Relaxed structures from a DFT study of SiHI2 adsorbed on Si-terminated TiSi(210) (axes b < c < a)

They can include metastable forms and reference structures, such as a clean host or a free molecule. Learned potentials proposed many of the starting structures, and made any amorphous part.

A slab (HI2Si33Ti32), relaxed in rev-vdW-DF2 with the first 36 atoms held:
68
Lattice="10.9641 0 0 -4.5495 8.8918 0 0 0 25" pbc="T T F"
Si -0.157 1.901 6
Si 4.657 3.206 6
Si -2.432 6.347 6
Si 2.382 7.652 6
Ti 2.087 3.151 6.142
Ti 6.984 4.295 6.142
Ti -0.188 7.597 6.142
Ti 4.709 8.741 6.142
Ti 1.447 0.019 6.636
Ti 6.344 1.162 6.636
Ti -0.828 4.465 6.636
Ti 4.069 5.608 6.636
Si 3.774 1.107 6.778
Si 8.588 2.413 6.778
Si 1.499 5.553 6.778
Si 6.313 6.859 6.778
Si 8.401 0.67 8.426
Si 2.251 1.975 8.426
Si 6.126 5.116 8.426
Si -0.024 6.421 8.426
Ti -0.319 1.92 8.568
Ti 4.578 3.064 8.568
Ti -2.594 6.366 8.568
Ti 2.303 7.51 8.568
Ti 7.73 3.234 9.062
Ti 1.663 4.377 9.062
Ti 5.455 7.68 9.062
Ti -0.612 8.823 9.062
Si 6.182 1.181 9.204
Si -0.907 4.322 9.204
Si 3.907 5.627 9.204
Si -3.182 8.768 9.204
Si -0.155 0.744 10.852
Si 3.72 3.885 10.852
Si -2.43 5.19 10.852
Si 1.445 8.331 10.852
Ti 8.235 0.701 11.026
Ti 2.166 1.827 11.033
Ti 5.959 5.134 11.044
Ti -0.103 6.277 11.027
Ti 5.329 2.011 11.51
Ti -0.744 3.148 11.509
Ti 3.05 6.445 11.491
Ti -3.01 7.583 11.493
Si 1.517 4.354 11.618
Si -0.756 8.806 11.617
Si 7.633 3.13 11.687
Si 5.365 7.568 11.653
Ti 3.587 3.947 13.349
Ti 1.3 8.384 13.348
Ti -0.239 0.644 13.359
Ti -2.486 5.113 13.355
Si 3.862 8.361 13.404
Si 1.312 2.747 13.516
Si 6.177 3.945 13.538
Si -0.959 7.188 13.507
Ti 2.93 0.838 13.763
Ti 0.661 5.289 13.757
Ti 5.582 6.385 13.922
Ti 7.885 1.898 13.957
Si -3.181 7.656 14.141
Si 5.194 1.874 14.164
Si -0.912 3.256 14.164
Si 2.923 6.317 14.156
Si 10.322 0.513 15.812
I 7.912 1.35 16.73
I 5.464 6.884 16.776
H 0.095 1.058 17.012

A slab (HI2Si33Ti32), relaxed in rev-vdW-DF2 with the first 36 atoms held:
68
Lattice="10.9641 0 0 -4.5495 8.8918 0 0 0 25" pbc="T T F"
Si -0.157 1.901 6
Si 4.657 3.206 6
Si -2.432 6.347 6
Si 2.382 7.652 6
Ti 2.087 3.151 6.142
Ti 6.984 4.295 6.142
Ti -0.188 7.597 6.142
Ti 4.709 8.741 6.142
Ti 1.447 0.019 6.636
Ti 6.344 1.162 6.636
Ti -0.828 4.465 6.636
Ti 4.069 5.608 6.636
Si 3.774 1.107 6.778
Si 8.588 2.413 6.778
Si 1.499 5.553 6.778
Si 6.313 6.859 6.778
Si 8.401 0.67 8.426
Si 2.251 1.975 8.426
Si 6.126 5.116 8.426
Si -0.024 6.421 8.426
Ti -0.319 1.92 8.568
Ti 4.578 3.064 8.568
Ti -2.594 6.366 8.568
Ti 2.303 7.51 8.568
Ti 7.73 3.234 9.062
Ti 1.663 4.377 9.062
Ti 5.455 7.68 9.062
Ti -0.612 8.823 9.062
Si 6.182 1.181 9.204
Si -0.907 4.322 9.204
Si 3.907 5.627 9.204
Si -3.182 8.768 9.204
Si -0.155 0.744 10.852
Si 3.72 3.885 10.852
Si -2.43 5.19 10.852
Si 1.445 8.331 10.852
Ti 8.231 0.686 11.018
Ti 2.163 1.837 11.037
Ti 5.965 5.129 11.039
Ti -0.093 6.27 11.023
Ti 5.329 2.007 11.495
Ti -0.721 3.142 11.494
Ti 3.05 6.451 11.499
Ti -3.025 7.594 11.493
Si 5.351 7.575 11.619
Si -0.761 8.821 11.629
Si 7.646 3.111 11.681
Si 1.52 4.37 11.682
Ti -0.174 0.61 13.348
Ti 1.323 8.355 13.334
Ti 3.615 3.905 13.361
Ti -2.482 5.063 13.36
Si -0.991 7.133 13.379
Si 1.338 2.714 13.536
Si 6.188 3.924 13.51
Si 3.923 8.361 13.488
Ti 5.584 6.337 13.764
Ti 2.939 0.77 13.864
Ti 7.856 1.9 14.013
Ti 0.635 5.272 13.951
Si 5.195 1.864 14.121
Si -0.903 3.143 14.133
Si 2.989 6.28 14.158
Si -3.218 7.575 14.161
Si 0.229 8.243 15.512
H 3.371 0.038 15.782
I -0.226 5.812 16.64
I 7.739 1.809 16.675

A slab (HI2Si33Ti32), relaxed in rev-vdW-DF2 with the first 36 atoms held:
68
Lattice="10.9641 0 0 -4.5495 8.8918 0 0 0 25" pbc="T T F"
Si -0.157 1.901 6
Si 4.657 3.206 6
Si -2.432 6.347 6
Si 2.382 7.652 6
Ti 2.087 3.151 6.142
Ti 6.984 4.295 6.142
Ti -0.188 7.597 6.142
Ti 4.709 8.741 6.142
Ti 1.447 0.019 6.636
Ti 6.344 1.162 6.636
Ti -0.828 4.465 6.636
Ti 4.069 5.608 6.636
Si 3.774 1.107 6.778
Si 8.588 2.413 6.778
Si 1.499 5.553 6.778
Si 6.313 6.859 6.778
Si 8.401 0.67 8.426
Si 2.251 1.975 8.426
Si 6.126 5.116 8.426
Si -0.024 6.421 8.426
Ti -0.319 1.92 8.568
Ti 4.578 3.064 8.568
Ti -2.594 6.366 8.568
Ti 2.303 7.51 8.568
Ti 7.73 3.234 9.062
Ti 1.663 4.377 9.062
Ti 5.455 7.68 9.062
Ti -0.612 8.823 9.062
Si 6.182 1.181 9.204
Si -0.907 4.322 9.204
Si 3.907 5.627 9.204
Si -3.182 8.768 9.204
Si -0.155 0.744 10.852
Si 3.72 3.885 10.852
Si -2.43 5.19 10.852
Si 1.445 8.331 10.852
Ti 8.237 0.692 11.033
Ti 2.174 1.829 11.044
Ti 5.953 5.139 11.024
Ti -0.105 6.271 11.03
Ti 5.323 2.001 11.507
Ti -0.746 3.148 11.504
Ti 3.054 6.465 11.464
Ti -3.011 7.584 11.515
Si 7.623 3.136 11.621
Si -0.753 8.795 11.631
Si 1.516 4.368 11.663
Si 5.369 7.566 11.666
Ti 1.334 8.378 13.343
Ti -0.191 0.631 13.357
Ti 3.582 3.907 13.365
Ti -2.465 5.062 13.353
Si 1.307 2.705 13.5
Si 6.186 3.925 13.484
Si -0.946 7.158 13.52
Si 3.926 8.393 13.504
Ti 2.954 0.823 13.783
Ti 7.867 1.913 13.769
Ti 0.684 5.254 13.937
Ti 5.588 6.352 13.941
Si 2.946 6.342 14.048
Si 5.262 1.844 14.174
Si -0.932 3.142 14.172
Si -3.18 7.63 14.193
Si 3.471 3.981 15.862
I 1.113 4.964 16.792
I 5.259 5.79 16.759
H 3.619 3.038 17.035

A slab (HI2Si33Ti32), relaxed in rev-vdW-DF2 with the first 36 atoms held:
68
Lattice="10.9641 0 0 -4.5495 8.8918 0 0 0 25" pbc="T T F"
Si -0.157 1.901 6
Si 4.657 3.206 6
Si -2.432 6.347 6
Si 2.382 7.652 6
Ti 2.087 3.151 6.142
Ti 6.984 4.295 6.142
Ti -0.188 7.597 6.142
Ti 4.709 8.741 6.142
Ti 1.447 0.019 6.636
Ti 6.344 1.162 6.636
Ti -0.828 4.465 6.636
Ti 4.069 5.608 6.636
Si 3.774 1.107 6.778
Si 8.588 2.413 6.778
Si 1.499 5.553 6.778
Si 6.313 6.859 6.778
Si 8.401 0.67 8.426
Si 2.251 1.975 8.426
Si 6.126 5.116 8.426
Si -0.024 6.421 8.426
Ti -0.319 1.92 8.568
Ti 4.578 3.064 8.568
Ti -2.594 6.366 8.568
Ti 2.303 7.51 8.568
Ti 7.73 3.234 9.062
Ti 1.663 4.377 9.062
Ti 5.455 7.68 9.062
Ti -0.612 8.823 9.062
Si 6.182 1.181 9.204
Si -0.907 4.322 9.204
Si 3.907 5.627 9.204
Si -3.182 8.768 9.204
Si -0.155 0.744 10.852
Si 3.72 3.885 10.852
Si -2.43 5.19 10.852
Si 1.445 8.331 10.852
Ti 8.235 0.699 11.021
Ti 2.168 1.824 11.017
Ti 5.96 5.138 11.034
Ti -0.109 6.284 11.048
Ti 5.332 2.013 11.489
Ti -0.743 3.131 11.515
Ti 3.046 6.448 11.505
Ti -3.011 7.587 11.495
Si 1.517 4.357 11.609
Si 5.351 7.584 11.618
Si 7.635 3.126 11.665
Si -0.76 8.824 11.681
Ti 3.603 3.943 13.344
Ti -2.499 5.109 13.346
Ti -0.224 0.618 13.382
Si 1.325 2.733 13.443
Ti 1.325 8.361 13.356
Si 6.184 3.927 13.515
Si -0.957 7.178 13.533
Si 3.894 8.367 13.456
Ti 0.706 5.307 13.751
Ti 5.588 6.345 13.758
Ti 7.859 1.907 13.926
Ti 2.916 0.834 13.995
Si 5.223 1.856 14.119
Si -3.21 7.573 14.139
Si -0.899 3.276 14.192
Si 2.981 6.309 14.192
H 10.593 0.365 15.299
Si -0.439 1.782 16.019
I 7.877 1.442 16.637
I 2.572 1.169 16.668

A slab (HI2Si33Ti32), relaxed in rev-vdW-DF2 with the first 36 atoms held:
68
Lattice="10.9641 0 0 -4.5495 8.8918 0 0 0 25" pbc="T T F"
Si -0.157 1.901 6
Si 4.657 3.206 6
Si -2.432 6.347 6
Si 2.382 7.652 6
Ti 2.087 3.151 6.142
Ti 6.984 4.295 6.142
Ti -0.188 7.597 6.142
Ti 4.709 8.741 6.142
Ti 1.447 0.019 6.636
Ti 6.344 1.162 6.636
Ti -0.828 4.465 6.636
Ti 4.069 5.608 6.636
Si 3.774 1.107 6.778
Si 8.588 2.413 6.778
Si 1.499 5.553 6.778
Si 6.313 6.859 6.778
Si 8.401 0.67 8.426
Si 2.251 1.975 8.426
Si 6.126 5.116 8.426
Si -0.024 6.421 8.426
Ti -0.319 1.92 8.568
Ti 4.578 3.064 8.568
Ti -2.594 6.366 8.568
Ti 2.303 7.51 8.568
Ti 7.73 3.234 9.062
Ti 1.663 4.377 9.062
Ti 5.455 7.68 9.062
Ti -0.612 8.823 9.062
Si 6.182 1.181 9.204
Si -0.907 4.322 9.204
Si 3.907 5.627 9.204
Si -3.182 8.768 9.204
Si -0.155 0.744 10.852
Si 3.72 3.885 10.852
Si -2.43 5.19 10.852
Si 1.445 8.331 10.852
Ti 8.233 0.691 11.032
Ti 2.162 1.835 11.039
Ti 5.961 5.138 11.031
Ti -0.091 6.267 11.016
Ti 5.32 2.011 11.491
Ti -0.733 3.142 11.512
Ti 3.054 6.441 11.504
Ti -3.022 7.595 11.492
Si 7.629 3.129 11.628
Si 5.349 7.578 11.624
Si -0.76 8.82 11.634
Si 1.521 4.362 11.693
Ti 1.313 8.346 13.338
Ti -0.186 0.601 13.351
Ti 3.62 3.901 13.361
Ti -2.474 5.044 13.354
Si -0.989 7.123 13.365
Si 1.336 2.698 13.549
Si 6.2 3.929 13.519
Si 3.916 8.352 13.52
Ti 7.87 1.891 13.784
Ti 5.596 6.344 13.768
Ti 2.983 0.757 13.901
Ti 0.646 5.278 13.967
Si 5.25 1.866 14.127
Si -0.921 3.118 14.177
Si 3.002 6.264 14.165
Si -3.193 7.58 14.17
Si 0.389 8.476 15.637
H 3.422 0.07 15.768
I -0.084 5.966 16.659
I 5.927 0.724 17.665
